Relaxed structures from a DFT study of CH4 adsorbed on Rh(111) precovered with 6.0 CH3 per nm²

They can include metastable forms and reference structures, such as a clean host or a free molecule. Learned potentials proposed many of the starting structures, and made any amorphous part.

A slab (C7H22Rh64), relaxed in rev-vdW-DF2 with the first 32 atoms held:
93
Lattice="10.7803 0 0 -5.3901 9.336 0 0 0 25" pbc="T T F"
Rh 0 1.556 6
Rh 2.695 1.556 6
Rh 5.39 1.556 6
Rh 8.085 1.556 6
Rh -1.347 3.89 6
Rh 1.347 3.89 6
Rh 4.043 3.89 6
Rh 6.738 3.89 6
Rh -2.695 6.224 6
Rh 0 6.224 6
Rh 2.695 6.224 6
Rh 5.39 6.224 6
Rh -4.043 8.558 6
Rh -1.348 8.558 6
Rh 1.348 8.558 6
Rh 4.043 8.558 6
Rh 1.347 0.778 8.2
Rh 4.043 0.778 8.2
Rh 6.738 0.778 8.2
Rh 9.433 0.778 8.2
Rh 0 3.112 8.2
Rh 2.695 3.112 8.2
Rh 5.39 3.112 8.2
Rh 8.085 3.112 8.2
Rh -1.347 5.446 8.2
Rh 1.347 5.446 8.2
Rh 4.043 5.446 8.2
Rh 6.738 5.446 8.2
Rh -2.695 7.78 8.2
Rh 0 7.78 8.2
Rh 2.695 7.78 8.2
Rh 5.39 7.78 8.2
Rh -0.001 0.012 10.369
Rh 2.696 0 10.373
Rh 8.084 0.001 10.357
Rh -1.343 2.341 10.386
Rh 1.335 2.339 10.39
Rh 4.033 2.35 10.371
Rh 6.735 2.338 10.354
Rh -2.694 4.665 10.374
Rh -0.012 4.664 10.379
Rh 2.696 4.663 10.38
Rh 5.381 4.674 10.388
Rh -1.348 7.004 10.379
Rh 1.345 6.994 10.363
Rh 4.042 6.993 10.389
Rh 6.727 6.995 10.375
Rh -0.016 9.335 10.368
Rh 5.393 1.544 12.508
Rh 2.691 1.555 12.51
Rh 8.072 1.551 12.509
Rh 6.721 3.883 12.512
Rh -2.705 6.235 12.507
Rh -4.052 8.557 12.509
Rh 1.343 8.588 12.516
Rh 4.022 8.567 12.509
Rh 0 1.54 12.649
Rh -1.403 3.893 12.647
Rh 1.33 3.884 12.551
Rh 4.054 3.856 12.645
Rh -0.017 6.239 12.556
Rh 2.7 6.237 12.566
Rh 5.39 6.239 12.643
Rh -1.355 8.565 12.649
C 1.317 5.512 14.204
H 1.333 4.479 14.633
H 2.214 6.04 14.624
C 0.109 1.288 14.719
C 4.046 3.438 14.694
C -1.81 4.095 14.689
H 0.428 6.026 14.651
C 5.609 6.471 14.708
C -1.449 8.613 14.733
H 0.548 0.314 14.988
H 3.298 2.673 14.959
H 5.04 3.088 15.015
H 8.193 3.379 15.002
H -2.135 5.115 14.953
H 6.316 7.278 14.96
H 3.188 0.012 15.058
H 9.869 1.354 15.122
H 0.734 2.094 15.133
H 5.979 5.519 15.115
H 4.622 6.71 15.135
H -1.725 7.616 15.109
H -0.46 8.901 15.118
H -0.868 3.861 15.205
H 3.806 4.384 15.2
H 2.302 8.799 15.202
C 2.32 8.762 16.303
H 3.346 8.573 16.642
H 7.362 0.388 16.701
H 1.659 7.96 16.656

A slab (C7H22Rh64), relaxed in rev-vdW-DF2 with the first 32 atoms held:
93
Lattice="10.7803 0 0 -5.3901 9.336 0 0 0 25" pbc="T T F"
Rh 0 1.556 6
Rh 2.695 1.556 6
Rh 5.39 1.556 6
Rh 8.085 1.556 6
Rh -1.347 3.89 6
Rh 1.347 3.89 6
Rh 4.043 3.89 6
Rh 6.738 3.89 6
Rh -2.695 6.224 6
Rh 0 6.224 6
Rh 2.695 6.224 6
Rh 5.39 6.224 6
Rh -4.043 8.558 6
Rh -1.348 8.558 6
Rh 1.348 8.558 6
Rh 4.043 8.558 6
Rh 1.347 0.778 8.2
Rh 4.043 0.778 8.2
Rh 6.738 0.778 8.2
Rh 9.433 0.778 8.2
Rh 0 3.112 8.2
Rh 2.695 3.112 8.2
Rh 5.39 3.112 8.2
Rh 8.085 3.112 8.2
Rh -1.347 5.446 8.2
Rh 1.347 5.446 8.2
Rh 4.043 5.446 8.2
Rh 6.738 5.446 8.2
Rh -2.695 7.78 8.2
Rh 0 7.78 8.2
Rh 2.695 7.78 8.2
Rh 5.39 7.78 8.2
Rh 0.005 0.007 10.383
Rh 5.377 0.005 10.354
Rh 8.082 0.001 10.356
Rh -1.348 2.343 10.358
Rh 1.354 2.332 10.368
Rh 4.035 2.347 10.375
Rh 6.722 2.345 10.385
Rh -2.697 4.675 10.37
Rh -0.004 4.684 10.376
Rh 2.687 4.663 10.385
Rh 5.378 4.668 10.374
Rh -4.041 7.013 10.377
Rh -1.354 7.007 10.4
Rh 1.336 6.995 10.368
Rh 4.051 6.996 10.367
Rh -2.706 9.332 10.378
Rh 8.055 1.546 12.517
Rh -0.026 1.553 12.548
Rh 2.697 1.558 12.54
Rh 1.34 3.904 12.539
Rh 2.69 6.245 12.512
Rh 5.373 6.235 12.545
Rh -1.356 8.556 12.55
Rh 1.375 8.558 12.505
Rh 4.021 8.569 12.515
Rh 5.402 1.564 12.559
Rh -1.35 3.893 12.553
Rh 6.733 3.878 12.557
Rh -2.692 6.235 12.553
Rh 0.008 6.267 12.646
Rh 3.997 3.92 12.66
Rh -4.091 8.586 12.664
C 4.087 0.765 14.2
C -0.107 3.099 14.218
C 6.763 5.42 14.197
H 3.212 1.294 14.644
H 5.002 1.265 14.62
H -0.148 2.065 14.642
H 0.79 3.6 14.647
H 6.781 4.381 14.621
H -3.116 5.936 14.619
H 5.876 5.926 14.645
H -1.315 9.067 14.628
H -0.994 3.63 14.653
C 3.797 4.056 14.735
C 0.147 6.471 14.722
C -4.277 8.679 14.742
H 3.672 5.105 15.048
H 0.395 7.504 15.013
H 1.206 0.377 15.105
H 2.935 3.475 15.093
H 0.946 5.808 15.087
H 5.529 8.277 15.062
H 4.716 3.644 15.181
H -0.814 6.182 15.175
H -3.466 8.074 15.174
H 7.761 1.717 15.275
H 8.417 0.175 15.893
C 7.934 1.117 16.182
H 6.972 0.904 16.665
H 8.581 1.67 16.875

A slab (C7H22Rh64), relaxed in rev-vdW-DF2 with the first 32 atoms held:
93
Lattice="10.7803 0 0 -5.3901 9.336 0 0 0 25" pbc="T T F"
Rh 0 1.556 6
Rh 2.695 1.556 6
Rh 5.39 1.556 6
Rh 8.085 1.556 6
Rh -1.347 3.89 6
Rh 1.347 3.89 6
Rh 4.043 3.89 6
Rh 6.738 3.89 6
Rh -2.695 6.224 6
Rh 0 6.224 6
Rh 2.695 6.224 6
Rh 5.39 6.224 6
Rh -4.043 8.558 6
Rh -1.348 8.558 6
Rh 1.348 8.558 6
Rh 4.043 8.558 6
Rh 1.347 0.778 8.2
Rh 4.043 0.778 8.2
Rh 6.738 0.778 8.2
Rh 9.433 0.778 8.2
Rh 0 3.112 8.2
Rh 2.695 3.112 8.2
Rh 5.39 3.112 8.2
Rh 8.085 3.112 8.2
Rh -1.347 5.446 8.2
Rh 1.347 5.446 8.2
Rh 4.043 5.446 8.2
Rh 6.738 5.446 8.2
Rh -2.695 7.78 8.2
Rh 0 7.78 8.2
Rh 2.695 7.78 8.2
Rh 5.39 7.78 8.2
Rh -0.003 0.007 10.371
Rh 2.703 0.001 10.375
Rh -1.345 2.337 10.386
Rh 1.34 2.331 10.366
Rh 4.042 2.345 10.371
Rh 6.732 2.338 10.358
Rh 0 4.677 10.36
Rh 2.698 4.67 10.372
Rh 5.38 4.676 10.383
Rh 8.077 4.675 10.363
Rh -1.353 7.018 10.38
Rh 1.341 7.01 10.395
Rh 4.048 7 10.37
Rh 6.731 6.996 10.385
Rh -0.006 9.333 10.39
Rh 2.683 9.33 10.37
Rh 2.683 1.57 12.507
Rh 5.395 1.565 12.512
Rh 8.074 1.573 12.51
Rh 1.348 3.892 12.504
Rh 6.708 3.879 12.521
Rh 2.686 6.225 12.517
Rh -4.053 8.567 12.507
Rh 4.038 8.577 12.508
Rh -1.358 3.881 12.556
Rh 4.024 3.886 12.645
Rh -2.708 6.233 12.558
Rh 0.004 6.237 12.561
Rh 5.382 6.239 12.637
Rh 1.368 8.567 12.649
Rh -0.003 1.562 12.652
Rh -1.369 8.601 12.652
C -1.379 5.423 14.203
H -1.392 4.384 14.626
H -0.462 5.917 14.622
C 0.041 1.571 14.736
C 3.744 3.599 14.697
H -2.253 5.95 14.66
C 5.433 6.502 14.71
C 1.776 8.599 14.699
C -1.606 8.834 14.715
H 3.091 2.74 14.924
H 2.852 8.699 14.922
H 4.082 0.511 15.026
H 6.017 7.392 14.992
H -2.65 8.654 15.017
H 6.624 0.117 15.131
H 0.739 0.795 15.087
H 9.809 1.362 15.114
H 0.38 2.556 15.096
H 4.739 3.428 15.135
H 3.296 4.514 15.11
H 5.891 5.6 15.142
H 4.403 6.612 15.079
H 1.408 7.654 15.128
H -0.947 8.097 15.196
H 7.268 2.905 15.295
C 7.336 2.992 16.391
H 8.345 2.711 16.716
H 7.127 4.026 16.693
H 6.602 2.321 16.855

A slab (C7H22Rh64), relaxed in rev-vdW-DF2 with the first 32 atoms held:
93
Lattice="10.7803 0 0 -5.3901 9.336 0 0 0 25" pbc="T T F"
Rh 0 1.556 6
Rh 2.695 1.556 6
Rh 5.39 1.556 6
Rh 8.085 1.556 6
Rh -1.347 3.89 6
Rh 1.347 3.89 6
Rh 4.043 3.89 6
Rh 6.738 3.89 6
Rh -2.695 6.224 6
Rh 0 6.224 6
Rh 2.695 6.224 6
Rh 5.39 6.224 6
Rh -4.043 8.558 6
Rh -1.348 8.558 6
Rh 1.348 8.558 6
Rh 4.043 8.558 6
Rh 1.347 0.778 8.2
Rh 4.043 0.778 8.2
Rh 6.738 0.778 8.2
Rh 9.433 0.778 8.2
Rh 0 3.112 8.2
Rh 2.695 3.112 8.2
Rh 5.39 3.112 8.2
Rh 8.085 3.112 8.2
Rh -1.347 5.446 8.2
Rh 1.347 5.446 8.2
Rh 4.043 5.446 8.2
Rh 6.738 5.446 8.2
Rh -2.695 7.78 8.2
Rh 0 7.78 8.2
Rh 2.695 7.78 8.2
Rh 5.39 7.78 8.2
Rh -0.005 0.009 10.359
Rh 2.696 0 10.371
Rh 5.385 0.014 10.375
Rh 8.077 0.002 10.379
Rh 1.338 2.345 10.39
Rh 4.047 2.339 10.367
Rh 6.735 2.332 10.38
Rh -1.352 2.35 10.377
Rh -2.688 4.665 10.373
Rh -0.003 4.667 10.403
Rh 2.682 4.666 10.37
Rh 5.388 4.678 10.369
Rh -1.349 7.001 10.359
Rh 1.342 7.003 10.36
Rh 4.042 7.006 10.386
Rh 6.727 6.997 10.369
Rh 2.684 1.553 12.514
Rh 8.069 1.564 12.549
Rh 4.034 3.909 12.503
Rh 6.722 3.904 12.501
Rh -2.733 6.235 12.513
Rh -0.005 6.219 12.545
Rh 2.704 6.226 12.509
Rh -4.031 8.556 12.514
Rh 0.006 1.567 12.558
Rh 5.374 1.602 12.647
Rh -1.384 3.93 12.645
Rh 1.365 3.891 12.645
Rh -1.369 8.579 12.56
Rh 1.329 8.559 12.556
Rh 4.04 8.552 12.561
Rh 5.383 6.236 12.659
C 9.42 0.763 14.208
C -0.034 7.786 14.204
H -0.456 1.274 14.629
H 8.536 1.29 14.645
H -0.036 6.744 14.615
H -0.927 8.298 14.647
H 0.862 8.293 14.646
H 4.027 9.067 14.645
C 5.293 1.839 14.72
C 1.721 3.903 14.706
C -1.786 4.164 14.685
C 5.356 6.2 14.744
H 2.797 3.917 14.944
H 5.384 2.898 15.009
H 8.052 3.667 14.968
H -1.855 5.225 14.976
H 4.332 1.447 15.085
H 1.273 2.993 15.133
H 1.245 4.796 15.138
H 6.002 5.381 15.095
H 4.325 6.04 15.097
H 5.741 7.157 15.126
H 6.122 1.268 15.167
H -0.943 3.692 15.21
H 1.901 0.068 15.281
C 1.912 0.028 16.381
H -2.922 8.475 16.706
H 2.396 0.931 16.774
H -4.507 9.306 16.757

A slab (C7H22Rh64), relaxed in rev-vdW-DF2 with the first 32 atoms held:
93
Lattice="10.7803 0 0 -5.3901 9.336 0 0 0 25" pbc="T T F"
Rh 0 1.556 6
Rh 2.695 1.556 6
Rh 5.39 1.556 6
Rh 8.085 1.556 6
Rh -1.347 3.89 6
Rh 1.347 3.89 6
Rh 4.043 3.89 6
Rh 6.738 3.89 6
Rh -2.695 6.224 6
Rh 0 6.224 6
Rh 2.695 6.224 6
Rh 5.39 6.224 6
Rh -4.043 8.558 6
Rh -1.348 8.558 6
Rh 1.348 8.558 6
Rh 4.043 8.558 6
Rh 1.347 0.778 8.2
Rh 4.043 0.778 8.2
Rh 6.738 0.778 8.2
Rh 9.433 0.778 8.2
Rh 0 3.112 8.2
Rh 2.695 3.112 8.2
Rh 5.39 3.112 8.2
Rh 8.085 3.112 8.2
Rh -1.347 5.446 8.2
Rh 1.347 5.446 8.2
Rh 4.043 5.446 8.2
Rh 6.738 5.446 8.2
Rh -2.695 7.78 8.2
Rh 0 7.78 8.2
Rh 2.695 7.78 8.2
Rh 5.39 7.78 8.2
Rh -0.001 0.008 10.366
Rh 1.34 2.333 10.371
Rh 4.045 2.343 10.385
Rh 6.727 2.337 10.363
Rh 9.431 2.33 10.386
Rh -0.001 4.681 10.37
Rh 2.699 4.664 10.37
Rh 5.378 4.673 10.383
Rh 8.079 4.672 10.358
Rh -1.348 7.009 10.39
Rh 1.337 7.004 10.395
Rh 4.042 6.999 10.372
Rh 6.728 6.997 10.371
Rh -2.692 9.329 10.375
Rh -0.016 9.333 10.38
Rh 2.687 9.332 10.36
Rh 2.682 1.561 12.507
Rh -1.368 3.892 12.51
Rh 1.329 3.885 12.508
Rh 6.733 3.921 12.521
Rh -2.7 6.215 12.513
Rh 2.69 6.231 12.517
Rh -4.06 8.562 12.508
Rh 4.041 8.556 12.504
Rh 5.375 1.563 12.559
Rh 8.088 1.57 12.556
Rh 4.026 3.89 12.637
Rh 0.003 6.203 12.649
Rh 5.385 6.242 12.645
Rh 1.339 8.548 12.561
Rh -0.006 1.556 12.652
Rh -1.395 8.556 12.652
C 6.743 0.817 14.203
H 7.636 1.348 14.626
H 1.383 9.113 14.623
H 5.849 1.311 14.66
C 0.007 1.512 14.736
C 3.825 3.715 14.711
C 0.183 5.837 14.699
C 5.498 6.628 14.697
C -1.715 8.647 14.715
H 0.629 4.854 14.923
H 5.913 7.623 14.924
H 3.31 0.305 15.016
H 3.349 2.764 14.993
H -2.444 7.883 15.026
H 10.104 0.726 15.095
H 1.028 1.295 15.087
H -0.317 2.493 15.114
H 4.835 3.771 15.142
H 3.214 4.552 15.08
H -0.827 5.885 15.133
H 6.145 5.853 15.133
H 0.821 6.626 15.126
H 4.481 6.556 15.111
H -0.748 8.444 15.196
H 7.896 3.914 15.303
C 7.832 3.82 16.399
H 8.577 3.093 16.746
H 6.827 3.48 16.681
H -2.75 4.795 16.86

A slab (C6H18Rh64), relaxed in rev-vdW-DF2 with the first 32 atoms held:
88
Lattice="10.7803 0 0 -5.3901 9.336 0 0 0 25" pbc="T T F"
Rh 0 1.556 6
Rh 2.695 1.556 6
Rh 5.39 1.556 6
Rh 8.085 1.556 6
Rh -1.347 3.89 6
Rh 1.347 3.89 6
Rh 4.043 3.89 6
Rh 6.738 3.89 6
Rh -2.695 6.224 6
Rh 0 6.224 6
Rh 2.695 6.224 6
Rh 5.39 6.224 6
Rh -4.043 8.558 6
Rh -1.348 8.558 6
Rh 1.348 8.558 6
Rh 4.043 8.558 6
Rh 1.347 0.778 8.2
Rh 4.043 0.778 8.2
Rh 6.738 0.778 8.2
Rh 9.433 0.778 8.2
Rh 0 3.112 8.2
Rh 2.695 3.112 8.2
Rh 5.39 3.112 8.2
Rh 8.085 3.112 8.2
Rh -1.347 5.446 8.2
Rh 1.347 5.446 8.2
Rh 4.043 5.446 8.2
Rh 6.738 5.446 8.2
Rh -2.695 7.78 8.2
Rh 0 7.78 8.2
Rh 2.695 7.78 8.2
Rh 5.39 7.78 8.2
Rh 0.005 0.007 10.383
Rh 5.377 0.005 10.354
Rh 8.082 0.001 10.356
Rh -1.348 2.343 10.358
Rh 1.354 2.332 10.368
Rh 4.035 2.347 10.375
Rh 6.722 2.345 10.385
Rh -2.697 4.675 10.37
Rh -0.004 4.684 10.376
Rh 2.687 4.663 10.385
Rh 5.378 4.668 10.374
Rh -4.041 7.013 10.377
Rh -1.354 7.007 10.4
Rh 1.336 6.995 10.368
Rh 4.051 6.996 10.367
Rh -2.706 9.332 10.378
Rh 8.055 1.546 12.517
Rh -0.026 1.553 12.548
Rh 2.697 1.558 12.54
Rh 1.34 3.904 12.539
Rh 2.69 6.245 12.512
Rh 5.373 6.235 12.545
Rh -1.356 8.556 12.55
Rh 1.375 8.558 12.505
Rh 4.021 8.569 12.515
Rh 5.402 1.564 12.559
Rh -1.35 3.893 12.553
Rh 6.733 3.878 12.557
Rh -2.692 6.235 12.553
Rh 0.008 6.267 12.646
Rh 3.997 3.92 12.66
Rh -4.091 8.586 12.664
C 4.087 0.765 14.2
C -0.107 3.099 14.218
C 6.763 5.42 14.197
H 3.212 1.294 14.644
H 5.002 1.265 14.62
H -0.148 2.065 14.642
H 0.79 3.6 14.647
H 6.781 4.381 14.621
H -3.116 5.936 14.619
H 5.876 5.926 14.645
H -1.315 9.067 14.628
H -0.994 3.63 14.653
C 3.797 4.056 14.735
C 0.147 6.471 14.722
C -4.277 8.679 14.742
H 3.672 5.105 15.048
H 0.395 7.504 15.013
H 1.206 0.377 15.105
H 2.935 3.475 15.093
H 0.946 5.808 15.087
H 5.529 8.277 15.062
H 4.716 3.644 15.181
H -0.814 6.182 15.175
H -3.466 8.074 15.174
